Relaxed structures from a DFT study of O on C's site at the Si core of the basal 90° Shockley partial in SiC (P63mc)

They can include metastable forms and reference structures, such as a clean host or a free molecule. Learned potentials proposed many of the starting structures, and made any amorphous part.

The defect in the dipole's cell (C447OSi448), relaxed in r2SCAN:
896
Lattice="19.5527 -20.1928 -1.5565 17.7566 20.1928 1.5522 0 0 12.3107" pbc="T T T"
C 8.89 -5.502 -0.066
C 17.57 -17.966 -0.011
Si 19.362 -17.343 -0.007
C 19.45 -15.45 -0.009
Si 15.934 -14.797 -0.009
Si 21.239 -14.825 -0.01
C 15.968 -12.906 -0.011
C 21.281 -12.923 -0.013
Si 14.203 -12.276 -0.013
Si 19.51 -12.289 -0.012
Si 24.851 -12.314 -0.018
C 14.204 -10.402 -0.015
C 19.52 -10.396 -0.012
C 24.864 -10.403 -0.012
Si 12.43 -9.789 -0.017
Si 17.742 -9.766 -0.013
Si 23.081 -9.762 -0.011
Si 28.434 -9.77 -0.011
C 12.413 -7.915 -0.023
C 17.722 -7.873 -0.014
C 23.073 -7.854 -0.01
C 28.445 -7.844 0.001
Si 8.884 -7.35 -0.039
Si 14.173 -7.282 -0.016
Si 19.492 -7.241 -0.012
Si 24.853 -7.215 -0.006
Si 30.24 -7.224 -0.004
C 14.132 -5.405 -0.013
C 19.44 -5.351 -0.013
C 24.823 -5.313 -0.002
C 30.272 -5.316 0.001
Si 10.646 -4.886 -0.023
Si 5.408 -4.81 -0.023
Si 15.877 -4.748 -0.012
Si 21.205 -4.706 -0.014
Si 32.086 -4.698 0.003
C 10.654 -3.055 -0.013
C 5.489 -2.924 -0.02
C 15.777 -2.857 -0.007
C 21.093 -2.811 -0.022
C 32.17 -2.79 0.003
Si 13.991 -2.254 -0.003
Si 3.788 -2.237 0.011
Si 19.273 -2.199 -0.016
Si 24.69 -2.124 -0.015
Si 30.387 -2.123 -0.002
C 13.787 -0.367 0.021
C 19.067 -0.313 -0.017
C 36.001 -0.304 0
Si 26.612 -4.673 0.061
C 26.567 -2.78 0.145
C 4.052 -0.345 0.073
Si 5.93 0.243 0.123
Si 11.993 0.228 0.066
Si 27.242 0.446 0.531
Si 9.406 0.204 1.199
C 8.072 -3.026 1.359
Si 25.109 0.522 1.38
C 8.967 2.094 1.411
C 20.225 -17.98 1.536
Si 22.035 -17.363 1.538
C 22.116 -15.467 1.53
C 16.803 -15.432 1.529
Si 23.917 -14.853 1.523
Si 18.581 -14.809 1.529
C 13.324 -12.882 1.527
C 18.621 -12.912 1.527
C 23.951 -12.942 1.523
Si 16.855 -12.281 1.526
Si 22.176 -12.298 1.526
C 11.549 -10.409 1.522
C 16.86 -10.398 1.525
C 22.19 -10.398 1.528
C 27.54 -10.415 1.528
Si 9.773 -9.804 1.518
Si 15.084 -9.776 1.524
Si 20.408 -9.763 1.527
Si 25.76 -9.762 1.528
C 9.766 -7.939 1.507
C 15.064 -7.893 1.522
C 20.392 -7.862 1.527
C 25.762 -7.842 1.533
Si 11.531 -7.323 1.522
Si 16.826 -7.256 1.525
Si 22.169 -7.227 1.528
Si 27.552 -7.206 1.548
C 6.257 -5.453 1.513
C 11.511 -5.462 1.525
C 16.775 -5.371 1.527
C 22.123 -5.33 1.527
Si 8.03 -4.875 1.454
Si 13.244 -4.786 1.525
Si 18.53 -4.726 1.526
Si 23.898 -4.677 1.528
Si 29.389 -4.674 1.548
C 2.887 -2.87 1.542
C 13.17 -2.896 1.536
C 18.418 -2.833 1.524
C 23.796 -2.772 1.514
Si 6.372 -2.357 1.525
Si 11.398 -2.311 1.522
Si 16.615 -2.217 1.533
Si 21.959 -2.174 1.513
Si 33.118 -2.175 1.542
C 16.398 -0.332 1.547
C 21.749 -0.289 1.482
C 33.346 -0.281 1.509
Si 19.923 0.33 1.511
Si 35.15 0.335 1.53
C 14.385 2.177 1.543
C 19.734 2.22 1.524
C 24.917 2.374 1.52
Si 5.178 2.795 1.545
Si 10.753 2.755 1.512
Si 16.157 2.821 1.536
Si 21.478 2.863 1.518
Si 31.85 2.891 1.549
C 5.246 4.696 1.536
C 10.688 4.657 1.529
C 16.069 4.711 1.534
C 21.398 4.75 1.529
C 31.916 4.778 1.545
Si 7.054 5.305 1.508
Si 12.47 5.313 1.536
Si 17.838 5.355 1.532
Si 23.146 5.411 1.537
Si 28.426 5.453 1.544
C 7.076 7.226 1.528
C 12.444 7.223 1.539
C 17.798 7.251 1.536
C 23.117 7.288 1.538
C 28.424 7.32 1.538
Si 10.655 7.849 1.538
Si 16.013 7.869 1.539
Si 21.341 7.891 1.536
Si 26.652 7.919 1.541
C 10.659 9.766 1.545
C 16.007 9.763 1.543
C 21.328 9.768 1.537
C 26.645 9.78 1.533
Si 14.23 10.399 1.545
Si 19.557 10.398 1.54
Si 24.868 10.387 1.534
C 19.572 12.288 1.544
C 24.867 12.254 1.531
Si 16.04 12.929 1.55
Si 21.347 12.901 1.54
C 21.389 14.782 1.543
C 27.562 -5.295 1.571
C 29.461 -2.776 1.555
C 11.157 -0.421 1.588
C 1.339 -0.317 1.555
Si 3.147 0.302 1.57
Si 14.575 0.284 1.575
Si 29.929 0.382 1.566
C 3.349 2.193 1.552
C 30.075 2.282 1.565
Si 26.668 2.964 1.585
C 26.67 4.827 1.556
C 14.252 12.306 1.552
C 16.095 14.823 1.555
Si 17.891 15.45 1.552
C 18.002 17.347 1.559
Si 16.253 17.994 1.559
Si 27.669 -2.125 1.667
C 6.744 -0.522 1.758
C 28.187 -0.27 1.896
C 8.277 -0.526 2.47
Si 8.809 -2.356 2.903
Si 8.883 -7.337 3.041
C 8.879 -5.477 3.017
Si 10.619 -4.83 3.046
Si 24.689 -2.124 3.04
C 19.066 -0.314 3.047
C 24.417 -0.241 2.973
Si 22.567 0.359 3.025
Si 7.94 2.717 2.971
C 7.953 4.639 3.026
C 17.57 -17.964 3.071
Si 19.361 -17.342 3.073
C 19.448 -15.448 3.069
Si 15.948 -14.78 3.069
Si 21.237 -14.824 3.068
C 15.976 -12.895 3.067
C 21.28 -12.922 3.066
Si 14.207 -12.275 3.067
Si 19.509 -12.288 3.067
Si 24.853 -12.315 3.06
C 14.207 -10.403 3.064
C 19.52 -10.396 3.066
C 24.866 -10.403 3.067
Si 12.432 -9.793 3.06
Si 17.742 -9.766 3.065
Si 23.084 -9.759 3.066
Si 28.434 -9.768 3.071
C 12.419 -7.924 3.055
C 17.721 -7.873 3.065
C 23.076 -7.848 3.068
C 28.445 -7.842 3.087
Si 14.175 -7.283 3.059
Si 19.491 -7.241 3.066
Si 24.858 -7.204 3.07
Si 30.236 -7.214 3.087
C 14.136 -5.405 3.06
C 19.439 -5.351 3.065
C 24.832 -5.294 3.071
C 30.265 -5.297 3.1
Si 5.409 -4.816 3.063
Si 15.877 -4.746 3.065
Si 21.204 -4.706 3.063
Si 32.089 -4.701 3.086
Si 26.623 -4.635 3.096
C 5.495 -2.938 3.072
C 10.576 -2.936 3.052
C 15.774 -2.853 3.07
C 21.092 -2.812 3.054
C 32.183 -2.806 3.094
C 26.571 -2.708 3.118
Si 3.783 -2.247 3.081
Si 13.983 -2.248 3.079
Si 19.274 -2.198 3.06
Si 30.414 -2.113 3.094
C 13.703 -0.366 3.132
C 3.969 -0.349 3.112
C 35.992 -0.302 3.082
C 30.827 -0.249 3.053
Si 5.763 0.24 3.147
Si 0.497 0.321 3.098
Si 17.258 0.311 3.069
Si 32.565 0.361 3.071
C 6.065 2.13 3.067
C 11.663 2.119 3.082
C 17.075 2.204 3.07
C 22.358 2.246 3.061
C 32.707 2.256 3.083
C 27.529 2.372 3.149
Si 13.455 2.781 3.083
Si 18.829 2.843 3.063
Si 24.074 2.927 3.075
Si 34.48 2.871 3.081
Si 29.277 2.999 3.098
C 13.378 4.679 3.076
C 18.742 4.73 3.068
C 24.031 4.8 3.081
C 29.298 4.852 3.082
Si 9.758 5.276 3.064
Si 15.158 5.333 3.075
Si 20.5 5.375 3.067
Si 25.784 5.44 3.09
Si 31.068 5.437 3.083
C 9.758 7.204 3.075
C 15.123 7.237 3.077
C 20.462 7.264 3.072
C 25.77 7.309 3.079
Si 7.977 7.858 3.071
Si 13.334 7.856 3.08
Si 18.683 7.879 3.074
Si 23.994 7.907 3.075
Si 29.309 7.92 3.078
C 13.333 9.762 3.085
C 18.672 9.766 3.078
C 23.984 9.773 3.073
Si 11.555 10.411 3.087
Si 16.898 10.399 3.082
Si 22.211 10.393 3.076
C 11.572 12.332 3.097
C 16.919 12.297 3.087
C 22.217 12.273 3.078
Si 13.368 12.946 3.092
Si 18.699 12.919 3.084
Si 23.991 12.871 3.07
C 13.414 14.846 3.097
C 18.753 14.809 3.089
Si 20.538 15.429 3.085
Si 15.223 15.466 3.095
C 15.328 17.365 3.098
Si 18.909 17.98 3.098
Si 11.823 0.219 3.182
Si 27.893 0.569 3.524
Si 8.339 0.213 4.292
C 8.058 -3.005 4.493
Si 29.981 0.547 4.515
C 8.795 2.08 4.501
C 20.224 -17.979 4.612
Si 22.032 -17.36 4.613
C 22.115 -15.465 4.605
C 16.801 -15.434 4.608
Si 23.916 -14.851 4.598
Si 18.58 -14.81 4.609
C 13.321 -12.886 4.605
C 18.621 -12.913 4.606
C 23.951 -12.94 4.599
Si 16.855 -12.28 4.607
Si 22.176 -12.297 4.604
C 11.55 -10.406 4.599
C 16.86 -10.396 4.605
C 22.19 -10.396 4.606
C 27.538 -10.414 4.605
Si 9.773 -9.805 4.593
Si 15.084 -9.773 4.602
Si 20.409 -9.761 4.605
Si 25.76 -9.757 4.606
C 9.766 -7.942 4.579
C 15.064 -7.889 4.601
C 20.394 -7.86 4.605
C 25.761 -7.832 4.611
Si 11.529 -7.321 4.585
Si 16.826 -7.255 4.603
Si 22.171 -7.223 4.606
Si 27.545 -7.183 4.624
C 6.257 -5.459 4.595
C 11.509 -5.456 4.578
C 16.776 -5.37 4.604
C 22.128 -5.325 4.605
C 27.536 -5.25 4.645
Si 8.021 -4.866 4.553
Si 13.25 -4.797 4.599
Si 18.531 -4.725 4.604
Si 23.906 -4.669 4.607
Si 29.339 -4.608 4.625
C 2.889 -2.864 4.622
C 13.184 -2.917 4.607
C 18.419 -2.831 4.601
C 23.813 -2.766 4.595
C 29.336 -2.632 4.628
Si 11.417 -2.364 4.622
Si 6.376 -2.298 4.608
Si 16.618 -2.216 4.607
Si 21.955 -2.171 4.591
Si 33.127 -2.175 4.623
C 1.353 -0.316 4.646
C 16.413 -0.331 4.609
C 21.694 -0.291 4.553
C 33.359 -0.283 4.627
Si 14.601 0.286 4.631
Si 19.896 0.329 4.583
Si 35.154 0.337 4.629
Si 25.113 0.389 4.576
C 3.362 2.188 4.636
C 14.4 2.179 4.616
C 19.721 2.221 4.6
C 24.954 2.289 4.611
C 30.144 2.4 4.629
Si 10.684 2.682 4.596
Si 5.198 2.781 4.628
Si 16.164 2.823 4.61
Si 21.462 2.868 4.596
Si 31.892 2.941 4.624
C 10.655 4.617 4.608
C 5.253 4.686 4.616
C 16.073 4.713 4.611
C 21.392 4.754 4.604
C 26.658 4.842 4.637
C 31.94 4.813 4.621
Si 7.061 5.291 4.588
Si 12.453 5.293 4.613
Si 17.841 5.356 4.609
Si 23.139 5.421 4.608
Si 28.423 5.452 4.627
C 7.079 7.219 4.606
C 12.436 7.212 4.616
C 17.799 7.252 4.613
C 23.114 7.295 4.611
C 28.424 7.32 4.619
Si 10.652 7.849 4.616
Si 16.014 7.869 4.616
Si 21.338 7.893 4.611
Si 26.65 7.919 4.616
C 10.658 9.766 4.623
C 16.008 9.764 4.62
C 21.327 9.77 4.614
C 26.643 9.779 4.608
Si 14.23 10.401 4.623
Si 19.556 10.398 4.617
Si 24.869 10.39 4.61
C 14.252 12.308 4.629
C 19.571 12.288 4.622
C 24.867 12.259 4.608
Si 16.041 12.929 4.627
Si 21.346 12.9 4.618
C 16.096 14.824 4.632
C 21.388 14.781 4.621
Si 17.891 15.452 4.63
C 18.002 17.35 4.637
Si 16.251 17.994 4.638
Si 27.377 -2.066 4.705
C 6.593 -0.402 4.688
Si 3.174 0.298 4.67
Si 26.662 2.984 4.663
C 11.027 -0.534 4.832
C 26.874 -0.237 4.818
C 9.484 -0.554 5.51
Si 8.975 -2.385 5.967
C 17.57 -17.966 6.149
C 19.45 -15.45 6.148
Si 15.934 -14.795 6.145
Si 21.239 -14.825 6.146
C 15.968 -12.904 6.143
C 21.281 -12.922 6.144
Si 14.205 -12.272 6.142
Si 19.51 -12.289 6.145
Si 24.851 -12.312 6.137
C 14.204 -10.399 6.14
C 19.52 -10.396 6.144
C 24.865 -10.4 6.144
Si 12.429 -9.787 6.138
Si 17.742 -9.765 6.143
Si 23.084 -9.756 6.144
Si 28.432 -9.763 6.146
C 12.413 -7.914 6.132
C 17.722 -7.872 6.143
C 23.077 -7.844 6.146
Si 8.883 -7.35 6.116
Si 14.173 -7.281 6.14
Si 19.492 -7.24 6.144
Si 24.859 -7.198 6.15
Si 30.235 -7.208 6.148
C 8.89 -5.502 6.089
C 14.133 -5.404 6.142
C 19.441 -5.349 6.143
Si 10.646 -4.886 6.132
Si 5.408 -4.81 6.133
Si 15.878 -4.747 6.143
Si 21.206 -4.704 6.143
C 10.654 -3.055 6.142
C 5.49 -2.924 6.136
C 15.779 -2.856 6.148
C 21.094 -2.809 6.136
Si 19.271 -2.196 6.14
Si 30.372 -2.104 6.149
C 19.056 -0.311 6.135
C 24.219 -0.258 6.071
C 30.638 -0.214 6.116
Si 22.48 0.355 6.106
Si 32.488 0.371 6.146
C 11.69 2.12 6.138
C 22.339 2.251 6.131
Si 7.951 2.721 6.09
Si 13.467 2.793 6.147
Si 18.824 2.842 6.144
Si 24.056 2.945 6.129
C 7.956 4.643 6.125
C 18.74 4.73 6.147
C 24.022 4.814 6.139
Si 9.758 5.279 6.143
Si 15.161 5.337 6.15
Si 20.499 5.376 6.145
Si 7.976 7.859 6.149
C 23.982 9.778 6.149
Si 23.991 12.869 6.149
Si 19.362 -17.343 6.151
C 28.442 -7.831 6.159
C 24.831 -5.285 6.156
C 30.26 -5.289 6.15
Si 32.081 -4.691 6.154
Si 26.619 -4.614 6.205
C 32.16 -2.785 6.152
Si 13.992 -2.254 6.152
Si 3.788 -2.237 6.167
Si 24.642 -2.11 6.166
C 13.79 -0.366 6.175
C 4.051 -0.345 6.228
C 36.001 -0.303 6.163
Si 11.994 0.228 6.221
Si 0.492 0.322 6.175
Si 17.244 0.311 6.153
C 6.096 2.14 6.184
C 17.068 2.204 6.152
C 32.694 2.257 6.163
C 27.503 2.367 6.213
Si 34.476 2.867 6.164
Si 29.261 2.955 6.176
C 13.383 4.686 6.151
C 29.288 4.827 6.166
Si 31.06 5.428 6.16
Si 25.774 5.461 6.163
C 9.758 7.207 6.153
C 15.124 7.238 6.154
C 20.462 7.265 6.15
C 25.765 7.324 6.156
Si 13.334 7.856 6.154
Si 18.682 7.879 6.153
Si 23.991 7.913 6.15
Si 29.309 7.925 6.156
C 13.334 9.762 6.16
C 18.672 9.766 6.156
Si 11.556 10.41 6.163
Si 16.898 10.399 6.159
Si 22.21 10.395 6.153
C 11.575 12.327 6.173
C 16.919 12.297 6.165
C 22.216 12.274 6.155
Si 13.37 12.945 6.171
Si 18.699 12.92 6.162
C 13.418 14.845 6.178
C 18.753 14.81 6.166
Si 20.538 15.432 6.163
Si 15.225 15.465 6.173
C 15.333 17.363 6.178
Si 18.911 17.981 6.179
C 26.562 -2.682 6.283
Si 5.93 0.243 6.278
Si 27.142 0.553 6.516
Si 9.407 0.204 7.354
C 8.072 -3.026 7.515
Si 25.05 0.551 7.521
Si 8.03 -4.875 7.609
C 8.968 2.094 7.566
C 20.225 -17.981 7.692
Si 22.034 -17.364 7.694
C 22.115 -15.467 7.686
C 16.798 -15.435 7.685
Si 23.916 -14.853 7.678
Si 18.577 -14.81 7.685
C 13.326 -12.879 7.681
C 18.619 -12.914 7.683
C 23.951 -12.941 7.678
Si 16.853 -12.283 7.682
Si 22.176 -12.296 7.682
C 11.549 -10.406 7.678
C 16.859 -10.398 7.681
C 22.191 -10.394 7.683
C 27.539 -10.413 7.682
Si 9.773 -9.803 7.674
Si 15.084 -9.776 7.68
Si 20.409 -9.762 7.683
Si 25.761 -9.756 7.683
C 9.765 -7.939 7.662
C 15.064 -7.892 7.678
C 20.394 -7.861 7.683
C 25.764 -7.831 7.689
Si 11.531 -7.323 7.677
Si 16.826 -7.256 7.681
Si 22.171 -7.223 7.684
Si 27.549 -7.185 7.703
C 6.257 -5.453 7.669
C 11.511 -5.462 7.681
C 16.776 -5.37 7.682
C 22.126 -5.327 7.685
C 27.556 -5.255 7.726
Si 13.244 -4.786 7.68
Si 18.53 -4.724 7.682
Si 23.9 -4.669 7.692
Si 29.383 -4.654 7.704
C 2.887 -2.87 7.698
C 13.171 -2.895 7.691
C 18.418 -2.831 7.68
C 23.791 -2.773 7.697
C 29.448 -2.753 7.712
Si 6.372 -2.357 7.68
Si 11.398 -2.311 7.677
Si 16.615 -2.216 7.689
Si 21.944 -2.169 7.681
Si 33.112 -2.175 7.695
C 11.158 -0.421 7.743
C 1.34 -0.317 7.712
C 16.397 -0.33 7.704
C 21.68 -0.288 7.661
C 33.337 -0.281 7.683
Si 3.148 0.302 7.726
Si 14.575 0.284 7.731
Si 19.89 0.33 7.678
Si 35.146 0.335 7.695
Si 29.886 0.403 7.703
C 3.349 2.193 7.708
C 14.384 2.177 7.699
C 19.721 2.223 7.681
C 30.073 2.294 7.713
C 24.897 2.407 7.681
Si 5.178 2.795 7.7
Si 10.753 2.755 7.667
Si 16.156 2.821 7.692
Si 21.462 2.871 7.674
Si 31.847 2.895 7.702
Si 26.644 3.031 7.727
C 5.246 4.696 7.692
C 10.688 4.657 7.684
C 16.069 4.712 7.69
C 21.393 4.756 7.684
C 31.916 4.781 7.699
C 26.653 4.877 7.708
Si 7.054 5.305 7.664
Si 12.47 5.313 7.691
Si 17.839 5.356 7.688
Si 23.14 5.422 7.685
Si 28.421 5.47 7.698
C 7.075 7.227 7.684
C 12.443 7.224 7.694
C 17.799 7.251 7.691
C 23.116 7.297 7.689
C 28.424 7.332 7.694
Si 10.654 7.85 7.693
Si 16.013 7.869 7.694
Si 21.339 7.894 7.689
Si 26.649 7.923 7.696
C 10.657 9.768 7.7
C 16.007 9.763 7.698
C 21.327 9.771 7.692
C 26.643 9.783 7.688
Si 14.23 10.399 7.701
Si 19.557 10.399 7.695
Si 24.866 10.389 7.689
C 14.253 12.306 7.707
C 19.571 12.289 7.699
C 24.866 12.255 7.686
Si 16.041 12.929 7.705
Si 21.347 12.902 7.695
C 16.096 14.823 7.71
C 21.389 14.783 7.698
Si 17.891 15.45 7.708
C 18.002 17.347 7.715
Si 16.253 17.994 7.715
Si 27.66 -2.065 7.797
C 6.744 -0.522 7.913
C 28.112 -0.213 7.879
C 8.277 -0.526 8.625
Si 8.809 -2.357 9.058
C 24.363 -0.224 9.1
Si 7.94 2.717 9.126
C 17.563 -17.967 9.226
Si 19.357 -17.343 9.228
C 19.446 -15.45 9.224
Si 15.939 -14.787 9.224
Si 21.236 -14.824 9.223
C 15.972 -12.901 9.222
C 21.279 -12.922 9.22
Si 14.206 -12.277 9.223
Si 19.508 -12.289 9.222
Si 24.853 -12.315 9.214
C 14.206 -10.404 9.22
C 19.519 -10.397 9.221
C 24.867 -10.402 9.22
Si 12.432 -9.793 9.216
Si 17.741 -9.767 9.221
Si 23.086 -9.756 9.222
Si 28.433 -9.767 9.223
C 12.419 -7.924 9.211
C 17.721 -7.874 9.22
C 23.081 -7.842 9.223
C 28.444 -7.839 9.236
Si 8.883 -7.337 9.197
Si 14.175 -7.283 9.215
Si 19.491 -7.241 9.221
Si 24.866 -7.196 9.227
Si 30.239 -7.22 9.234
C 8.879 -5.477 9.172
C 14.135 -5.405 9.215
C 19.438 -5.351 9.221
C 24.845 -5.277 9.23
C 30.27 -5.309 9.244
Si 5.409 -4.816 9.219
Si 10.619 -4.83 9.201
Si 15.877 -4.746 9.221
Si 21.203 -4.707 9.221
Si 32.089 -4.702 9.238
C 5.495 -2.939 9.227
C 10.576 -2.936 9.207
C 15.774 -2.852 9.226
C 21.086 -2.814 9.218
C 32.179 -2.804 9.245
Si 3.784 -2.247 9.237
Si 13.983 -2.247 9.235
Si 19.269 -2.197 9.221
Si 24.69 -2.093 9.215
Si 30.408 -2.125 9.246
C 19.053 -0.313 9.218
C 35.992 -0.303 9.241
C 30.748 -0.249 9.209
Si 17.252 0.312 9.233
Si 22.542 0.365 9.175
Si 32.517 0.359 9.231
C 6.066 2.13 9.223
C 11.664 2.119 9.238
C 17.073 2.204 9.228
C 22.347 2.255 9.212
C 32.692 2.251 9.238
Si 13.455 2.781 9.239
Si 18.827 2.844 9.222
Si 34.471 2.867 9.237
Si 24.049 2.972 9.217
Si 29.263 3.012 9.237
C 7.953 4.64 9.181
C 13.378 4.679 9.231
C 18.742 4.732 9.226
C 24.021 4.832 9.232
C 29.298 4.864 9.233
Si 9.758 5.276 9.219
Si 15.158 5.334 9.231
Si 20.5 5.378 9.225
Si 31.066 5.44 9.236
C 9.757 7.205 9.23
C 15.123 7.237 9.233
C 20.463 7.266 9.229
C 25.769 7.322 9.241
Si 7.977 7.859 9.226
Si 13.334 7.857 9.235
Si 18.683 7.88 9.23
Si 23.992 7.911 9.232
Si 29.31 7.924 9.234
C 13.333 9.763 9.239
C 18.672 9.767 9.234
C 23.982 9.776 9.229
Si 11.554 10.413 9.239
Si 16.898 10.399 9.237
Si 22.21 10.395 9.231
C 11.571 12.335 9.245
C 16.919 12.297 9.242
C 22.216 12.274 9.233
Si 13.368 12.947 9.245
Si 18.699 12.919 9.24
Si 23.99 12.872 9.226
C 13.413 14.848 9.248
C 18.753 14.809 9.244
Si 20.538 15.429 9.24
Si 15.222 15.467 9.248
Si 26.636 -4.602 9.268
C 26.619 -2.606 9.33
C 13.703 -0.366 9.289
C 3.97 -0.349 9.268
Si 5.764 0.24 9.302
Si 11.823 0.219 9.338
Si 0.496 0.32 9.254
C 27.511 2.457 9.258
Si 25.78 5.457 9.252
C 15.324 17.366 9.251
Si 18.909 17.98 9.254
Si 27.616 0.622 9.555
Si 8.339 0.213 10.447
C 8.058 -3.005 10.648
Si 25.226 0.531 10.553
Si 29.833 0.532 10.638
Si 9.774 -9.805 10.749
C 9.767 -7.942 10.735
Si 11.53 -7.321 10.741
C 11.509 -5.456 10.734
Si 8.021 -4.866 10.708
Si 21.96 -2.173 10.749
C 21.711 -0.291 10.717
Si 19.905 0.329 10.747
C 8.795 2.08 10.656
C 24.932 2.37 10.739
Si 7.061 5.292 10.743
C 20.223 -17.979 10.765
Si 22.031 -17.36 10.767
C 22.115 -15.466 10.76
C 16.796 -15.437 10.763
Si 23.916 -14.852 10.753
Si 18.577 -14.812 10.763
C 13.319 -12.894 10.761
C 18.619 -12.915 10.761
C 23.951 -12.941 10.753
Si 16.853 -12.283 10.761
Si 22.176 -12.297 10.758
C 11.55 -10.408 10.756
C 16.859 -10.398 10.76
C 22.19 -10.397 10.759
C 27.539 -10.416 10.758
Si 15.084 -9.774 10.758
Si 20.409 -9.762 10.76
Si 25.76 -9.76 10.76
C 15.064 -7.89 10.756
C 20.394 -7.861 10.759
C 25.762 -7.838 10.766
Si 16.825 -7.256 10.758
Si 22.171 -7.224 10.761
Si 27.547 -7.193 10.776
C 6.257 -5.46 10.751
C 16.774 -5.37 10.759
C 22.129 -5.326 10.76
C 27.546 -5.262 10.802
Si 13.25 -4.797 10.754
Si 18.529 -4.726 10.76
Si 23.907 -4.671 10.764
Si 29.369 -4.654 10.782
C 2.889 -2.864 10.778
C 13.184 -2.917 10.763
C 18.416 -2.833 10.759
C 23.817 -2.768 10.751
C 29.395 -2.719 10.791
Si 11.417 -2.364 10.777
Si 6.376 -2.298 10.763
Si 16.615 -2.217 10.765
Si 33.123 -2.177 10.777
C 6.593 -0.402 10.843
C 1.355 -0.317 10.801
C 16.411 -0.331 10.771
C 33.339 -0.285 10.773
Si 3.175 0.297 10.824
Si 14.599 0.286 10.789
Si 35.143 0.335 10.78
C 3.363 2.188 10.792
C 14.4 2.179 10.773
C 19.725 2.222 10.759
C 30.107 2.374 10.767
Si 10.683 2.683 10.751
Si 5.199 2.781 10.784
Si 16.164 2.824 10.768
Si 21.466 2.869 10.753
Si 31.865 2.923 10.774
Si 26.665 2.99 10.808
C 10.654 4.617 10.763
C 5.253 4.686 10.771
C 16.073 4.713 10.768
C 21.394 4.755 10.763
C 26.666 4.848 10.803
C 31.928 4.8 10.774
Si 12.452 5.293 10.768
Si 17.841 5.357 10.766
Si 23.138 5.428 10.769
Si 28.427 5.454 10.783
C 7.078 7.219 10.761
C 12.436 7.212 10.771
C 17.8 7.252 10.769
C 23.113 7.3 10.771
C 28.427 7.322 10.776
Si 10.652 7.85 10.77
Si 16.014 7.869 10.771
Si 21.338 7.895 10.769
Si 26.652 7.92 10.777
C 10.658 9.767 10.776
C 16.007 9.764 10.775
C 21.326 9.771 10.77
C 26.644 9.779 10.767
Si 14.23 10.402 10.778
Si 19.556 10.399 10.773
Si 24.869 10.389 10.767
C 14.252 12.309 10.783
C 19.571 12.288 10.777
C 24.867 12.259 10.763
Si 16.04 12.93 10.782
Si 21.346 12.9 10.774
C 16.095 14.825 10.786
C 21.388 14.781 10.777
Si 17.891 15.452 10.784
C 18.001 17.35 10.791
Si 16.249 17.994 10.792
Si 27.543 -2.195 10.985
C 11.026 -0.534 10.987
O 27.603 -0.653 11.637
C 9.484 -0.554 11.665
Si 8.975 -2.385 12.123
C 24.389 -0.239 12.143
C 30.598 -0.22 12.244
Si 22.572 0.355 12.225
Si 7.951 2.721 12.245
Si 0.491 0.322 12.326
Si 17.249 0.311 12.311
Si 32.464 0.367 12.287
C 6.096 2.139 12.339
C 11.69 2.12 12.294
C 17.072 2.203 12.308
C 22.36 2.247 12.282
C 32.68 2.253 12.313
Si 13.467 2.793 12.303
Si 18.829 2.841 12.301
Si 29.258 2.926 12.326
Si 34.467 2.864 12.316
Si 24.067 2.952 12.285
C 7.956 4.643 12.28
C 13.383 4.686 12.306
C 18.742 4.729 12.304
C 24.028 4.817 12.303
C 29.284 4.806 12.322
Si 9.758 5.279 12.298
Si 15.161 5.337 12.305
Si 20.501 5.375 12.303
Si 25.783 5.449 12.329
Si 31.056 5.417 12.315
C 9.758 7.206 12.308
C 15.124 7.238 12.309
C 20.463 7.264 12.307
C 25.769 7.315 12.318
Si 7.977 7.858 12.303
Si 13.335 7.856 12.309
Si 18.683 7.879 12.309
Si 23.993 7.909 12.311
Si 29.31 7.922 12.312
C 13.335 9.761 12.315
C 18.672 9.766 12.312
C 23.984 9.775 12.307
Si 11.557 10.407 12.317
Si 16.898 10.399 12.315
Si 22.211 10.394 12.309
C 11.576 12.322 12.325
C 16.918 12.298 12.32
C 22.217 12.273 12.311
Si 13.37 12.944 12.325
Si 18.699 12.92 12.317
Si 23.991 12.868 12.305
C 13.418 14.844 12.331
C 18.753 14.81 12.321
Si 20.538 15.431 12.319
Si 15.224 15.465 12.327
C 15.331 17.363 12.332
Si 18.91 17.98 12.333
C 27.511 2.265 12.353
